Relaxed crystal structures

EuBi2O4Cl (P4/mmm), relaxed in PBE:
{"group": "P4/mmm", "cell": {"a": 3.928, "c": 9.161}, "sites": [["Eu", "1a", 0, 0, 0], ["Bi", "2h", 0.5, 0.5, 0.2782], ["O", "4i", 0, 0.5, 0.1573], ["Cl", "1b", 0, 0, 0.5]]}

Cs2BaEuI6 (R3), relaxed in PBE:
{"group": "R3", "cell": {"a": 8.93, "c": 25.424}, "sites": [["Eu", "3a", 0, 0, 0.161], ["Ba", "3a", 0, 0, 0.841], ["Cs", "3a", 0, 0, 0.3622], ["Cs", "3a", 0, 0, 0.6421], ["I", "9b", 0.304, 0.0355, 0.2424], ["I", "9b", 0.6664, 0.9351, 0.756]]}
